Relaxed structures from a DFT study of Cr on Ir's site at the 1/2⟨110⟩ 60° dislocation in Ir (Fm-3m)

They can include metastable forms and reference structures, such as a clean host or a free molecule. Learned potentials proposed many of the starting structures, and made any amorphous part.

The defect in the dipole's cell (CrIr629), relaxed in PBEsol with the first 423 atoms held:
630
Lattice="41.2196 0 -0.6772 1.2199 26.5685 0.7014 0 0 8.1259" pbc="T T T"
Ir 29.19 1.041 -0.292
Ir 24.336 1.26 -0.314
Ir 35.643 3.057 -0.193
Ir 30.854 3.17 -0.224
Ir 26.027 3.374 -0.24
Ir 32.51 5.323 -0.163
Ir 27.737 5.492 -0.171
Ir 22.82 5.698 -0.175
Ir 40.429 3.069 -0.131
Ir 37.247 5.254 -0.142
Ir 34.148 7.5 -0.118
Ir 38.822 7.468 -0.115
Ir 29.502 7.641 -0.119
Ir 24.94 7.872 -0.109
Ir 20.484 8.04 -0.073
Ir 26.536 10.019 -0.053
Ir 16.011 7.983 0.024
Ir 21.998 10.23 -0.01
Ir 28.119 12.183 -0.007
Ir 23.564 12.403 0.025
Ir 17.475 10.246 0.074
Ir 19.005 12.484 0.07
Ir 25.146 14.57 0.064
Ir 15.953 14.682 0.139
Ir 20.551 14.695 0.09
Ir 22.118 16.889 0.12
Ir 12.946 10.178 0.213
Ir 14.444 12.432 0.158
Ir 11.351 14.57 0.23
Ir 23.715 19.074 0.159
Ir 25.382 21.24 0.206
Ir 11.497 7.925 0.259
Ir 9.859 12.287 0.304
Ir 27.056 23.379 0.269
Ir 28.732 25.497 0.338
Ir 23.893 25.694 0.313
Ir 8.376 9.992 0.387
Ir 5.27 12.09 0.448
Ir 6.76 14.384 0.36
Ir 2.274 7.549 0.544
Ir 6.922 7.704 0.468
Ir 3.773 9.811 0.503
Ir 2.463 0.949 0.604
Ir 3.997 3.19 0.607
Ir 0.762 5.301 0.563
Ir 5.506 5.436 0.586
Ir 7.292 1.122 0.678
Ir 8.803 3.365 0.669
Ir 10.305 5.602 0.677
Ir 12.145 1.304 0.775
Ir 17.028 1.386 0.948
Ir 13.699 3.519 0.879
Ir 21.9 1.357 1.022
Ir 18.641 3.585 1.041
Ir 26.766 1.15 1.052
Ir 33.252 3.097 1.143
Ir 28.447 3.265 1.122
Ir 23.597 3.489 1.104
Ir 15.245 5.711 1.092
Ir 38.034 3.048 1.187
Ir 34.88 5.274 1.2
Ir 39.614 5.263 1.228
Ir 30.131 5.398 1.186
Ir 25.317 5.599 1.183
Ir 20.22 5.746 1.175
Ir 36.484 7.469 1.239
Ir 41.159 7.496 1.235
Ir 31.819 7.558 1.235
Ir 27.206 7.746 1.238
Ir 18.258 8.008 1.315
Ir 22.705 7.995 1.259
Ir 28.818 9.905 1.289
Ir 24.265 10.141 1.319
Ir 19.733 10.259 1.379
Ir 25.842 12.299 1.363
Ir 21.284 12.469 1.398
Ir 22.851 14.649 1.43
Ir 6.988 25.452 1.382
Ir 13.752 7.978 1.495
Ir 15.216 10.219 1.49
Ir 16.726 12.467 1.462
Ir 13.652 14.636 1.533
Ir 18.251 14.704 1.465
Ir 24.428 16.827 1.468
Ir 15.171 16.891 1.512
Ir 19.802 16.921 1.481
Ir 12.038 19.034 1.535
Ir 26.037 19 1.513
Ir 16.707 19.131 1.51
Ir 21.382 19.122 1.511
Ir 8.789 21.141 1.481
Ir 13.537 21.285 1.504
Ir 18.272 21.353 1.531
Ir 10.291 23.387 1.456
Ir 15.081 23.522 1.514
Ir 11.82 25.629 1.454
Ir 12.154 12.372 1.579
Ir 9.054 14.484 1.645
Ir 10.546 16.768 1.584
Ir 7.398 18.868 1.626
Ir 23.007 21.306 1.554
Ir 24.653 23.467 1.613
Ir 19.867 23.557 1.579
Ir 16.652 25.742 1.564
Ir 21.483 25.749 1.647
Ir 9.222 7.81 1.74
Ir 10.664 10.097 1.656
Ir 7.565 12.187 1.735
Ir 26.309 25.604 1.682
Ir 6.079 9.893 1.807
Ir 1.602 3.119 1.934
Ir 3.131 5.362 1.928
Ir 4.603 7.618 1.871
Ir 4.875 1.031 1.997
Ir 6.399 3.274 1.99
Ir 7.892 5.521 1.958
Ir 9.719 1.218 2.072
Ir 11.224 3.461 2.081
Ir 14.583 1.353 2.225
Ir 19.468 1.397 2.347
Ir 16.165 3.555 2.34
Ir 12.782 5.647 2.277
Ir 29.19 1.041 2.416
Ir 24.336 1.26 2.395
Ir 21.138 3.581 2.435
Ir 35.643 3.057 2.515
Ir 30.854 3.17 2.485
Ir 26.027 3.374 2.469
Ir 32.51 5.323 2.546
Ir 27.737 5.492 2.538
Ir 17.706 5.741 2.507
Ir 22.82 5.698 2.534
Ir 40.429 3.069 2.577
Ir 37.247 5.254 2.567
Ir 34.148 7.5 2.59
Ir 38.822 7.468 2.594
Ir 29.502 7.641 2.589
Ir 24.94 7.872 2.6
Ir 20.484 8.04 2.636
Ir 16.011 7.983 2.732
Ir 26.536 10.019 2.656
Ir 21.998 10.23 2.698
Ir 28.119 12.183 2.702
Ir 23.564 12.403 2.733
Ir 4.559 25.355 2.693
Ir 17.475 10.246 2.783
Ir 19.005 12.484 2.778
Ir 25.146 14.57 2.772
Ir 15.953 14.682 2.848
Ir 20.551 14.695 2.799
Ir 17.486 16.921 2.847
Ir 22.118 16.889 2.828
Ir 11.166 21.22 2.848
Ir 7.888 23.301 2.78
Ir 12.688 23.464 2.837
Ir 9.407 25.544 2.772
Ir 12.946 10.178 2.922
Ir 14.444 12.432 2.867
Ir 11.351 14.57 2.938
Ir 12.857 16.839 2.896
Ir 9.711 18.96 2.923
Ir 14.371 19.093 2.871
Ir 19.045 19.142 2.863
Ir 23.715 19.074 2.867
Ir 25.382 21.24 2.915
Ir 15.905 21.333 2.87
Ir 20.639 21.343 2.898
Ir 17.475 23.554 2.904
Ir 14.233 25.7 2.857
Ir 11.497 7.925 2.968
Ir 9.859 12.287 3.013
Ir 8.244 16.68 2.993
Ir 27.056 23.379 2.977
Ir 22.258 23.529 2.953
Ir 28.732 25.497 3.046
Ir 23.893 25.694 3.022
Ir 19.07 25.762 2.969
Ir 8.376 9.992 3.096
Ir 6.76 14.384 3.069
Ir 6.922 7.704 3.177
Ir 3.773 9.811 3.212
Ir 5.27 12.09 3.156
Ir 2.463 0.949 3.312
Ir 3.997 3.19 3.316
Ir 0.762 5.301 3.272
Ir 5.506 5.436 3.295
Ir 2.274 7.549 3.253
Ir 7.292 1.122 3.386
Ir 8.803 3.365 3.377
Ir 10.305 5.602 3.386
Ir 12.145 1.304 3.484
Ir 13.699 3.519 3.587
Ir 17.028 1.386 3.657
Ir 21.9 1.357 3.731
Ir 18.641 3.585 3.749
Ir 26.766 1.15 3.761
Ir 28.447 3.265 3.831
Ir 23.597 3.489 3.813
Ir 15.245 5.711 3.801
Ir 38.034 3.048 3.895
Ir 33.252 3.097 3.852
Ir 34.88 5.274 3.908
Ir 39.614 5.263 3.937
Ir 30.131 5.398 3.894
Ir 25.317 5.599 3.892
Ir 20.22 5.746 3.883
Ir 36.484 7.469 3.947
Ir 41.159 7.496 3.944
Ir 31.819 7.558 3.943
Ir 27.206 7.746 3.947
Ir 18.258 8.008 4.023
Ir 22.705 7.995 3.968
Ir 28.818 9.905 3.998
Ir 24.265 10.141 4.028
Ir 19.733 10.259 4.088
Ir 25.842 12.299 4.071
Ir 21.284 12.469 4.106
Ir 22.851 14.649 4.139
Ir 6.988 25.452 4.091
Ir 13.752 7.978 4.203
Ir 15.216 10.219 4.199
Ir 16.726 12.467 4.17
Ir 13.652 14.636 4.241
Ir 18.251 14.704 4.174
Ir 24.428 16.827 4.177
Ir 15.171 16.891 4.221
Ir 19.802 16.921 4.19
Ir 12.038 19.034 4.244
Ir 26.037 19 4.222
Ir 16.707 19.132 4.218
Ir 21.382 19.122 4.219
Ir 8.789 21.141 4.19
Ir 13.537 21.285 4.213
Ir 18.272 21.353 4.239
Ir 10.291 23.387 4.164
Ir 15.081 23.522 4.222
Ir 11.82 25.629 4.163
Ir 12.154 12.372 4.288
Ir 10.546 16.768 4.292
Ir 7.398 18.868 4.335
Ir 23.007 21.306 4.263
Ir 24.653 23.467 4.322
Ir 19.867 23.557 4.287
Ir 16.652 25.742 4.273
Ir 9.222 7.81 4.449
Ir 10.664 10.097 4.365
Ir 7.565 12.187 4.444
Ir 9.054 14.484 4.353
Ir 26.309 25.604 4.39
Ir 21.483 25.749 4.355
Ir 6.079 9.893 4.516
Ir 1.602 3.119 4.642
Ir 3.131 5.362 4.637
Ir 4.603 7.618 4.579
Ir 4.875 1.031 4.705
Ir 6.399 3.274 4.699
Ir 7.892 5.521 4.667
Ir 9.719 1.218 4.78
Ir 11.224 3.461 4.79
Ir 14.583 1.353 4.933
Ir 16.165 3.555 5.048
Ir 12.782 5.647 4.985
Ir 29.19 1.041 5.125
Ir 24.336 1.26 5.103
Ir 19.468 1.397 5.056
Ir 21.138 3.581 5.144
Ir 35.643 3.057 5.224
Ir 30.854 3.17 5.194
Ir 26.027 3.374 5.178
Ir 27.737 5.492 5.246
Ir 17.706 5.741 5.216
Ir 22.82 5.698 5.243
Ir 40.429 3.069 5.286
Ir 32.51 5.323 5.254
Ir 37.247 5.254 5.275
Ir 34.148 7.5 5.299
Ir 38.822 7.468 5.302
Ir 29.502 7.641 5.298
Ir 24.94 7.872 5.308
Ir 20.484 8.04 5.344
Ir 16.011 7.983 5.441
Ir 26.536 10.019 5.365
Ir 21.998 10.23 5.407
Ir 28.119 12.183 5.411
Ir 23.564 12.403 5.442
Ir 4.559 25.355 5.402
Ir 17.475 10.246 5.492
Ir 19.005 12.484 5.487
Ir 25.146 14.57 5.481
Ir 20.551 14.695 5.508
Ir 22.118 16.889 5.537
Ir 7.888 23.301 5.489
Ir 12.688 23.464 5.546
Ir 9.407 25.544 5.481
Ir 12.946 10.178 5.63
Ir 14.444 12.432 5.576
Ir 11.351 14.57 5.647
Ir 15.953 14.682 5.556
Ir 12.857 16.839 5.605
Ir 17.486 16.921 5.556
Ir 9.711 18.96 5.631
Ir 14.371 19.093 5.58
Ir 19.045 19.142 5.572
Ir 23.715 19.074 5.576
Ir 11.166 21.22 5.557
Ir 25.382 21.24 5.623
Ir 15.905 21.333 5.579
Ir 20.639 21.343 5.607
Ir 17.475 23.554 5.613
Ir 14.233 25.7 5.565
Ir 11.497 7.925 5.676
Ir 9.859 12.287 5.722
Ir 8.244 16.68 5.702
Ir 27.056 23.379 5.686
Ir 22.258 23.529 5.662
Ir 23.893 25.694 5.73
Ir 19.07 25.762 5.678
Ir 8.376 9.992 5.804
Ir 6.76 14.384 5.778
Ir 28.732 25.497 5.755
Ir 6.922 7.704 5.885
Ir 3.773 9.811 5.921
Ir 5.27 12.09 5.865
Ir 2.463 0.949 6.021
Ir 3.997 3.19 6.024
Ir 0.762 5.301 5.981
Ir 5.506 5.436 6.003
Ir 2.274 7.549 5.961
Ir 7.292 1.122 6.095
Ir 8.803 3.365 6.086
Ir 10.305 5.602 6.094
Ir 12.145 1.304 6.192
Ir 13.699 3.519 6.296
Ir 17.028 1.386 6.366
Ir 21.9 1.357 6.439
Ir 26.766 1.15 6.47
Ir 28.447 3.265 6.539
Ir 23.597 3.489 6.521
Ir 18.641 3.585 6.458
Ir 15.245 5.711 6.509
Ir 38.034 3.048 6.604
Ir 33.252 3.097 6.561
Ir 34.88 5.274 6.617
Ir 39.614 5.263 6.645
Ir 30.131 5.398 6.603
Ir 25.317 5.599 6.6
Ir 20.22 5.746 6.592
Ir 36.484 7.469 6.656
Ir 41.159 7.496 6.652
Ir 31.819 7.558 6.652
Ir 27.206 7.746 6.655
Ir 18.258 8.008 6.732
Ir 22.705 7.995 6.677
Ir 28.818 9.905 6.707
Ir 24.265 10.141 6.737
Ir 19.733 10.259 6.796
Ir 25.842 12.299 6.78
Ir 21.284 12.469 6.815
Ir 22.851 14.649 6.848
Ir 6.988 25.452 6.799
Ir 13.752 7.978 6.912
Ir 15.216 10.219 6.908
Ir 16.726 12.467 6.879
Ir 18.251 14.704 6.882
Ir 24.428 16.827 6.886
Ir 15.171 16.891 6.929
Ir 19.802 16.921 6.899
Ir 26.037 19 6.931
Ir 16.707 19.132 6.927
Ir 21.382 19.122 6.928
Ir 8.789 21.141 6.899
Ir 13.537 21.285 6.922
Ir 18.272 21.353 6.948
Ir 10.291 23.387 6.873
Ir 15.081 23.522 6.931
Ir 11.82 25.629 6.871
Ir 12.154 12.372 6.997
Ir 13.652 14.636 6.95
Ir 10.546 16.768 7.001
Ir 7.398 18.868 7.043
Ir 12.038 19.034 6.952
Ir 23.007 21.306 6.971
Ir 24.653 23.467 7.03
Ir 19.867 23.557 6.996
Ir 16.652 25.742 6.982
Ir 10.664 10.097 7.074
Ir 9.054 14.484 7.062
Ir 26.309 25.604 7.099
Ir 21.483 25.749 7.064
Ir 9.222 7.81 7.158
Ir 6.079 9.893 7.224
Ir 7.565 12.187 7.153
Ir 3.131 5.362 7.346
Ir 4.603 7.618 7.288
Ir 4.875 1.031 7.414
Ir 1.602 3.119 7.351
Ir 6.399 3.274 7.407
Ir 7.892 5.521 7.376
Ir 9.719 1.218 7.489
Ir 11.224 3.461 7.498
Ir 14.583 1.353 7.642
Ir 12.782 5.647 7.694
Ir 19.468 1.397 7.765
Ir 16.165 3.555 7.757
Ir 21.138 3.581 7.852
Ir 17.706 5.741 7.925
Ir 4.559 25.355 8.11
Ir 7.888 23.301 8.198
Ir 9.407 25.544 8.19
Ir 12.857 16.839 8.313
Ir 17.486 16.921 8.265
Ir 9.711 18.96 8.34
Ir 14.371 19.093 8.289
Ir 19.045 19.142 8.28
Ir 11.166 21.22 8.266
Ir 15.905 21.333 8.287
Ir 20.639 21.343 8.316
Ir 12.688 23.464 8.254
Ir 17.475 23.554 8.321
Ir 14.233 25.7 8.274
Ir 8.244 16.68 8.411
Ir 22.258 23.529 8.371
Ir 19.07 25.762 8.387
Ir 34.021 0.871 -0.261
Ir 38.848 0.855 -0.193
Ir 35.735 9.695 -0.085
Ir 40.366 9.702 -0.11
Ir 31.115 9.813 -0.072
Ir 37.292 11.909 -0.063
Ir 38.821 14.144 -0.054
Ir 40.332 16.388 -0.075
Ir 41.797 18.629 -0.06
Ir 32.694 11.986 -0.032
Ir 34.261 14.148 0.003
Ir 29.71 14.351 0.037
Ir 35.836 16.376 0.033
Ir 31.291 16.511 0.082
Ir 26.728 16.741 0.108
Cr 37.287 18.59 0.098
Ir 32.867 18.652 0.141
Ir 28.343 18.903 0.157
Ir 35.284 20.854 0.212
Ir 30.18 21.048 0.211
Ir 40.248 20.883 0.268
Ir 36.852 23.01 0.344
Ir 31.903 23.156 0.285
Ir 3.661 16.478 0.444
Ir 38.466 25.214 0.426
Ir 33.598 25.276 0.365
Ir 2.168 14.214 0.516
Ir 41.78 23.074 0.458
Ir 0.669 11.956 0.553
Ir 36.432 0.845 1.12
Ir 31.611 0.941 1.074
Ir 33.421 9.738 1.276
Ir 38.05 9.684 1.259
Ir 34.993 11.926 1.31
Ir 39.588 11.918 1.264
Ir 30.401 12.073 1.334
Ir 36.547 14.135 1.332
Ir 41.098 14.167 1.255
Ir 38.071 16.4 1.32
Ir 2.134 25.276 1.274
Ir 31.985 14.24 1.376
Ir 27.431 14.467 1.406
Ir 33.559 16.403 1.412
Ir 39.505 18.631 1.374
Ir 3.98 20.982 1.359
Ir 5.483 23.21 1.392
Ir 29.016 16.632 1.451
Ir 35.111 18.56 1.451
Ir 30.621 18.784 1.505
Ir 37.786 20.821 1.568
Ir 32.642 20.937 1.564
Ir 27.77 21.151 1.564
Ir 29.472 23.273 1.631
Ir 5.948 16.579 1.71
Ir 34.351 23.042 1.655
Ir 39.314 23.038 1.733
Ir 36.031 25.212 1.745
Ir 31.162 25.385 1.703
Ir 4.464 14.288 1.794
Ir 2.833 18.655 1.848
Ir 40.909 25.241 1.841
Ir 0.048 0.884 1.905
Ir 1.46 9.749 1.895
Ir 2.97 12.012 1.86
Ir 1.377 16.416 1.887
Ir 34.023 0.868 2.448
Ir 1.473 20.937 2.411
Ir 38.848 0.854 2.516
Ir 35.734 9.694 2.624
Ir 40.365 9.706 2.599
Ir 31.114 9.81 2.636
Ir 37.291 11.905 2.645
Ir 40.326 16.391 2.635
Ir 41.795 18.632 2.648
Ir 32.692 11.983 2.677
Ir 38.823 14.131 2.658
Ir 34.266 14.158 2.71
Ir 29.71 14.351 2.746
Ir 35.822 16.354 2.739
Ir 3.048 23.11 2.672
Ir 31.29 16.511 2.79
Ir 26.728 16.741 2.816
Ir 37.302 18.565 2.764
Ir 6.397 21.055 2.812
Ir 32.866 18.654 2.851
Ir 28.344 18.903 2.868
Ir 35.225 20.863 2.922
Ir 30.18 21.048 2.919
Ir 40.233 20.88 2.976
Ir 31.9 23.158 2.994
Ir 5.1 18.756 3.078
Ir 36.835 23.008 3.052
Ir 38.463 25.212 3.135
Ir 33.598 25.276 3.073
Ir 2.169 14.214 3.224
Ir 3.66 16.478 3.152
Ir 41.774 23.073 3.166
Ir 0.669 11.957 3.261
Ir 36.433 0.845 3.829
Ir 31.611 0.939 3.783
Ir 33.421 9.737 3.985
Ir 38.05 9.682 3.968
Ir 34.992 11.926 4.018
Ir 39.589 11.919 3.973
Ir 30.401 12.073 4.043
Ir 36.546 14.128 4.044
Ir 41.101 14.169 3.963
Ir 2.132 25.275 3.983
Ir 31.987 14.241 4.084
Ir 27.431 14.467 4.114
Ir 33.559 16.408 4.124
Ir 38.079 16.361 4.052
Ir 39.53 18.625 4.113
Ir 3.981 20.982 4.068
Ir 5.482 23.21 4.1
Ir 29.016 16.633 4.161
Ir 35.095 18.567 4.179
Ir 30.627 18.784 4.215
Ir 37.772 20.841 4.285
Ir 32.645 20.941 4.274
Ir 27.773 21.152 4.272
Ir 29.473 23.274 4.34
Ir 5.948 16.578 4.418
Ir 34.346 23.045 4.366
Ir 39.312 23.037 4.446
Ir 31.161 25.386 4.412
Ir 4.464 14.288 4.502
Ir 36.029 25.211 4.455
Ir 0.048 0.885 4.614
Ir 1.461 9.749 4.604
Ir 2.971 12.013 4.568
Ir 1.377 16.414 4.593
Ir 2.826 18.655 4.558
Ir 40.906 25.239 4.55
Ir 1.474 20.939 5.119
Ir 34.022 0.869 5.156
Ir 38.847 0.854 5.225
Ir 35.734 9.693 5.332
Ir 40.365 9.707 5.306
Ir 31.114 9.81 5.345
Ir 40.33 16.389 5.345
Ir 37.291 11.904 5.354
Ir 32.693 11.984 5.385
Ir 38.824 14.129 5.361
Ir 34.266 14.16 5.423
Ir 35.824 16.359 5.45
Ir 41.803 18.629 5.355
Ir 3.05 23.111 5.382
Ir 29.71 14.351 5.454
Ir 31.291 16.511 5.5
Ir 26.728 16.741 5.525
Ir 37.294 18.589 5.546
Ir 6.398 21.055 5.52
Ir 32.869 18.654 5.557
Ir 28.344 18.902 5.573
Ir 35.214 20.86 5.627
Ir 30.18 21.047 5.628
Ir 40.233 20.874 5.681
Ir 31.9 23.158 5.703
Ir 5.099 18.757 5.783
Ir 36.835 23.002 5.761
Ir 38.462 25.21 5.843
Ir 33.599 25.275 5.783
Ir 2.169 14.214 5.933
Ir 3.66 16.479 5.86
Ir 41.771 23.071 5.873
Ir 0.669 11.956 5.971
Ir 36.432 0.845 6.537
Ir 31.61 0.94 6.492
Ir 33.421 9.738 6.693
Ir 38.05 9.683 6.677
Ir 34.993 11.926 6.725
Ir 39.589 11.916 6.684
Ir 41.098 14.167 6.673
Ir 2.131 25.274 6.691
Ir 30.401 12.074 6.751
Ir 36.547 14.133 6.753
Ir 31.986 14.241 6.792
Ir 27.431 14.467 6.823
Ir 33.561 16.407 6.836
Ir 38.071 16.397 6.779
Ir 3.982 20.982 6.777
Ir 5.483 23.21 6.809
Ir 29.015 16.632 6.869
Ir 35.113 18.568 6.92
Ir 39.503 18.642 6.857
Ir 30.622 18.784 6.924
Ir 37.781 20.804 7.01
Ir 32.641 20.937 6.986
Ir 27.77 21.152 6.981
Ir 29.472 23.273 7.048
Ir 5.947 16.579 7.126
Ir 34.355 23.038 7.079
Ir 31.162 25.385 7.12
Ir 4.464 14.289 7.211
Ir 39.31 23.036 7.155
Ir 36.031 25.211 7.164
Ir 0.048 0.884 7.322
Ir 1.46 9.749 7.312
Ir 2.97 12.013 7.277
Ir 1.378 16.415 7.303
Ir 2.833 18.654 7.269
Ir 40.908 25.24 7.259
Ir 1.474 20.936 7.826
Ir 3.049 23.111 8.089
Ir 6.397 21.055 8.229
Ir 5.102 18.756 8.494
